Relaxed structures: P63/mmc Ti3Al(0001) on F-43m CuBr(110)

4 cells of Ti3Al(0001) on 5 of CuBr(110), with [11-20] along [001]; the film is strained by +0.0% and −2.0% in the plane and +0.6% along its normal. The learned potential PET-MAD placed the film on the substrate, for up to three pairs of terminations. DFT then relaxed up to 6 Å on each side of the interface, with the rest of the substrate held and the rest of the film rigid, and the same atoms of each slab alone.

The interface (20 Al, 60 Br, 60 Cu and 60 Ti atoms), relaxed in r2SCAN+rVV10:
200
Lattice="0 5.6236 0 -19.8825 0 0 0 0 48" pbc="T T F"
Br -19.86 3.847 7.362
Br -15.884 3.847 7.362
Br -11.907 3.847 7.362
Br -7.931 3.847 7.362
Br -3.954 3.847 7.362
Cu -17.87 3.304 8.627
Cu -13.893 3.304 8.627
Cu -9.917 3.304 8.627
Cu -5.941 3.304 8.627
Cu -1.964 3.304 8.627
Cu -19.865 5.019 9.405
Cu -15.888 5.019 9.405
Cu -11.912 5.019 9.405
Cu -7.935 5.019 9.405
Cu -3.959 5.019 9.405
Br -17.879 1.003 9.507
Br -13.902 1.003 9.507
Br -9.926 1.003 9.507
Br -5.949 1.003 9.507
Br -1.973 1.003 9.507
Cu -17.89 2.685 11.187
Cu -13.913 2.685 11.187
Cu -9.937 2.685 11.187
Cu -5.96 2.685 11.187
Cu -1.984 2.685 11.187
Br -19.877 4.041 11.61
Br -15.901 4.041 11.61
Br -11.924 4.041 11.61
Br -7.948 4.041 11.61
Br -3.971 4.041 11.61
Cu -15.906 0 13.44
Cu -11.93 0 13.44
Cu -7.953 0 13.44
Cu -3.977 0 13.44
Cu 0 0 13.44
Br -17.894 1.406 13.44
Br -13.918 1.406 13.44
Br -9.941 1.406 13.44
Br -5.965 1.406 13.44
Br -1.988 1.406 13.44
Cu -17.894 2.812 15.428
Cu -13.918 2.812 15.428
Cu -9.941 2.812 15.428
Cu -5.965 2.812 15.428
Cu -1.988 2.812 15.428
Br -15.906 4.218 15.428
Br -11.93 4.218 15.428
Br -7.953 4.218 15.428
Br -3.977 4.218 15.428
Br 0 4.218 15.428
Cu -15.906 0 17.417
Cu -11.93 0 17.417
Cu -7.953 0 17.417
Cu -3.977 0 17.417
Cu 0 0 17.417
Br -17.894 1.406 17.417
Br -13.918 1.406 17.417
Br -9.941 1.406 17.417
Br -5.965 1.406 17.417
Br -1.988 1.406 17.417
Cu -17.894 2.812 19.405
Cu -13.918 2.812 19.405
Cu -9.941 2.812 19.405
Cu -5.965 2.812 19.405
Cu -1.988 2.812 19.405
Br -15.906 4.218 19.405
Br -11.93 4.218 19.405
Br -7.953 4.218 19.405
Br -3.977 4.218 19.405
Br 0 4.218 19.405
Cu -15.906 0 21.393
Cu -11.93 0 21.393
Cu -7.953 0 21.393
Cu -3.977 0 21.393
Cu 0 0 21.393
Br -17.894 1.406 21.393
Br -13.918 1.406 21.393
Br -9.941 1.406 21.393
Br -5.965 1.406 21.393
Br -1.988 1.406 21.393
Cu -17.894 2.812 23.381
Cu -13.918 2.812 23.381
Cu -9.941 2.812 23.381
Cu -5.965 2.812 23.381
Cu -1.988 2.812 23.381
Br -15.906 4.218 23.381
Br -11.93 4.218 23.381
Br -7.953 4.218 23.381
Br -3.977 4.218 23.381
Br 0 4.218 23.381
Cu -8.077 0.955 23.989
Cu -16.017 0.173 25.242
Cu -3.898 0.183 25.219
Cu -11.877 0.132 25.275
Br -6.033 1.335 25.306
Cu -0.033 0.031 25.415
Br -13.917 1.434 25.446
Br -17.979 1.464 25.429
Br -9.929 1.495 25.389
Br -1.97 1.482 25.366
Cu -6.136 3.353 26.582
Br -3.976 4.167 27.025
Br -8.121 4.445 27.039
Br -11.547 4.062 27.098
Br -15.987 4.121 27.166
Br -0.503 4.068 27.232
Cu -13.76 3.203 27.252
Br -12.914 1.163 29.167
Br -2.7 1.244 29.181
Br -9.438 1.252 29.197
Br -6.14 2.135 29.161
Br -19.034 1.181 29.274
Cu -9.755 4.03 29.304
Cu -2.187 4.106 29.298
Cu -4.688 4.43 29.337
Cu -7.302 4.548 29.314
Cu -19.566 4.045 29.421
Cu -17.16 4.005 29.359
Cu -12.313 4.082 29.373
Cu -14.754 4.166 29.364
Ti -11.132 1.158 31.192
Ti -1.05 1.158 31.219
Ti -8.512 2.607 31.238
Al -6.014 0.934 31.349
Al -15.961 1.151 31.317
Ti -13.521 2.592 31.289
Ti -3.457 2.591 31.261
Ti -13.526 5.384 31.348
Ti -18.372 2.647 31.352
Ti -6.05 3.865 31.419
Al -11.026 3.967 31.425
Al -1.004 3.967 31.449
Ti -18.377 5.311 31.381
Ti -8.58 5.296 31.377
Ti -3.453 5.362 31.35
Ti -15.986 3.966 31.579
Ti -7.606 1.148 33.541
Al -2.669 1.142 33.591
Ti -17.535 1.158 33.608
Al -12.631 1.156 33.595
Ti -10.147 2.544 33.562
Ti -5.15 2.463 33.564
Ti -0.201 2.54 33.605
Al -7.691 3.938 33.62
Ti -2.655 3.935 33.627
Ti -12.639 3.952 33.629
Ti -5.155 5.321 33.621
Ti -10.205 5.373 33.597
Ti -0.231 5.366 33.617
Ti -15.098 2.498 33.657
Al -17.645 3.961 33.685
Ti -15.113 5.405 33.669
Al -15.968 1.134 35.948
Ti -11.052 1.134 35.947
Al -6.027 1.134 35.948
Ti -1.111 1.134 35.947
Ti -13.482 2.526 35.949
Ti -3.54 2.526 35.949
Ti -18.443 2.566 35.948
Ti -8.502 2.566 35.948
Ti -16.022 3.946 35.947
Al -10.997 3.946 35.948
Ti -6.081 3.946 35.947
Al -1.056 3.946 35.948
Ti -18.452 5.338 35.949
Ti -8.511 5.338 35.949
Ti -13.472 5.378 35.948
Ti -3.531 5.378 35.948
Al -12.65 1.136 38.245
Al -2.708 1.136 38.245
Al -17.62 3.948 38.245
Al -7.679 3.948 38.245
Ti -17.567 1.135 38.294
Ti -7.625 1.135 38.294
Ti -15.132 2.529 38.298
Ti -5.191 2.529 38.298
Ti -10.16 2.555 38.298
Ti -0.219 2.555 38.298
Ti -12.596 3.946 38.294
Ti -2.655 3.946 38.294
Ti -10.162 5.341 38.298
Ti -0.22 5.341 38.298
Ti -15.13 5.366 38.298
Ti -5.189 5.366 38.298
Ti -11.111 1.133 40.541
Ti -1.169 1.133 40.541
Ti -13.444 2.465 40.539
Ti -3.503 2.465 40.539
Ti -18.417 2.611 40.539
Ti -8.475 2.611 40.539
Ti -16.081 3.945 40.541
Ti -6.14 3.945 40.541
Ti -18.415 5.277 40.539
Ti -8.474 5.277 40.539
Ti -13.446 5.422 40.539
Ti -3.505 5.422 40.539
Al -15.97 1.133 40.644
Al -6.029 1.133 40.644
Al -11 3.944 40.644
Al -1.059 3.944 40.644

The strained slab of P63/mmc Ti3Al(0001) alone (20 Al and 60 Ti atoms), relaxed in r2SCAN+rVV10:
80
Lattice="0 5.6236 0 -19.8825 0 0 0 0 22.4" pbc="T T F"
Al -15.967 1.127 6.513
Al -6.026 1.127 6.513
Al -10.997 3.94 6.513
Al -1.055 3.94 6.512
Ti -11.073 1.13 6.615
Ti -1.132 1.129 6.615
Ti -13.468 2.505 6.624
Ti -3.527 2.505 6.625
Ti -18.439 2.564 6.624
Ti -8.498 2.563 6.624
Ti -16.043 3.939 6.615
Ti -6.103 3.939 6.615
Ti -18.438 5.316 6.623
Ti -8.496 5.316 6.623
Ti -13.468 5.375 6.623
Ti -3.526 5.376 6.623
Ti -17.555 1.128 8.847
Ti -7.614 1.128 8.848
Ti -15.135 2.52 8.848
Ti -10.162 2.547 8.849
Ti -5.193 2.52 8.848
Ti -0.221 2.547 8.848
Ti -12.584 3.941 8.848
Ti -2.643 3.941 8.848
Ti -10.164 5.332 8.848
Ti -0.222 5.332 8.848
Ti -15.133 5.358 8.848
Ti -5.191 5.358 8.848
Al -12.65 1.129 8.892
Al -2.709 1.129 8.893
Al -17.621 3.941 8.892
Al -7.68 3.941 8.892
Al -15.971 1.125 11.2
Ti -11.055 1.125 11.198
Al -6.03 1.125 11.2
Ti -1.113 1.125 11.198
Ti -13.484 2.517 11.2
Ti -3.543 2.517 11.2
Ti -18.446 2.557 11.2
Ti -8.505 2.557 11.2
Ti -16.025 3.937 11.198
Al -11 3.937 11.2
Ti -6.084 3.937 11.198
Al -1.059 3.937 11.2
Ti -18.455 5.329 11.2
Ti -8.514 5.329 11.2
Ti -13.475 5.369 11.2
Ti -3.534 5.369 11.2
Ti -17.57 1.126 13.545
Al -12.653 1.128 13.496
Ti -7.628 1.126 13.545
Al -2.711 1.128 13.496
Ti -10.163 2.546 13.55
Ti -0.222 2.546 13.55
Al -17.623 3.939 13.496
Ti -12.599 3.938 13.545
Al -7.682 3.939 13.496
Ti -2.658 3.938 13.545
Ti -15.133 5.358 13.55
Ti -5.192 5.358 13.55
Ti -15.135 2.52 13.55
Ti -5.194 2.52 13.55
Ti -10.165 5.332 13.55
Ti -0.223 5.332 13.55
Ti -11.114 1.125 15.793
Ti -1.172 1.125 15.793
Ti -13.447 2.457 15.791
Ti -3.506 2.457 15.791
Ti -18.419 2.602 15.791
Ti -8.478 2.602 15.791
Ti -16.084 3.936 15.793
Ti -6.143 3.936 15.793
Ti -18.418 5.268 15.791
Ti -8.477 5.268 15.791
Ti -13.449 5.414 15.791
Ti -3.508 5.414 15.791
Al -15.973 1.124 15.896
Al -6.032 1.124 15.896
Al -11.003 3.936 15.896
Al -1.062 3.936 15.896
